Relaxed structures from a DFT study of the aqueous cleavage of the Ge-N bond of Ge(OH)3-NH2 (a cluster model of the oxidised surface of a nitride of Ge) by water; 3 further explicit waters

They can include metastable forms and fragments. Learned potentials proposed many of the starting structures.

The reactants' complex (1 Ge, 13 H, 1 N and 7 O atoms, singlet), relaxed in B3LYP-D4 in a continuum of water:
22
pbc="F F F"
O 3.205 -1.267 1.32
Ge 1.631 -0.581 0.825
O 2.166 0.782 -0.171
O 0.803 -1.862 -0.089
N 0.517 0.013 2.168
O -1.647 1.095 0.819
O 0.022 2.093 -1.194
O -0.807 0.206 -3.085
O -1.728 -1.065 -0.817
H 3.106 -2.039 1.9
H 1.399 1.291 -0.553
H -0.125 -1.619 -0.334
H -0.918 0.751 1.414
H 0.204 -0.754 2.769
H -0.638 1.898 -0.494
H -2.33 1.465 1.397
H 0.976 0.709 2.762
H -0.239 1.499 -1.936
H -1.182 -0.351 -2.363
H -0.05 -0.3 -3.42
H -2.488 -1.659 -0.72
H -1.881 -0.307 -0.199

The products' complex (1 Ge, 13 H, 1 N and 7 O atoms, singlet), relaxed in B3LYP-D4 in a continuum of water:
22
pbc="F F F"
O 1.202 1.735 -0.015
Ge -0.225 1.288 0.943
O 0.189 0.37 2.405
O -1.015 2.798 1.454
N -1.6 1.104 -2.539
O -0.98 -2.325 -0.041
O 2.791 -0.457 -0.272
O -1.412 0.371 0.007
O 1.258 -1.973 1.429
H 1.799 0.952 -0.159
H 0.609 -0.495 2.174
H -0.405 3.398 1.912
H -2.477 0.798 -2.969
H -0.842 0.706 -3.098
H -1.718 -2.764 0.409
H 1.55 -2.741 1.942
H 2.755 -0.854 -1.156
H 2.309 -1.091 0.313
H -1.48 0.675 -0.98
H -1.205 -1.36 -0.026
H 0.449 -2.256 0.925
H -1.553 2.119 -2.659

An intermediate (1 Ge, 13 H, 1 N and 7 O atoms, singlet), relaxed in B3LYP-D4 in a continuum of water:
22
pbc="F F F"
O 0.623 -1.241 1.837
Ge -0.634 -0.118 1.029
O -1.768 0.024 2.427
O 0.634 1.16 0.782
N -1.882 1.198 0.054
O 2.503 -1.752 -0.209
O -1.076 -1.275 -0.305
O 1.172 1.926 -1.797
O 0.84 -0.791 -2.36
H 0.075 -0.964 -1.77
H -1.438 -0.486 3.183
H 1.483 0.868 1.152
H 0.23 -2.067 2.156
H -1.94 2.095 0.546
H 2.003 -1.428 -0.988
H -1.55 1.392 -0.896
H -0.705 -2.153 -0.117
H -2.833 0.826 -0.022
H 0.959 1.733 -0.851
H 0.451 2.494 -2.107
H 1.881 -1.621 0.541
H 0.97 0.182 -2.284
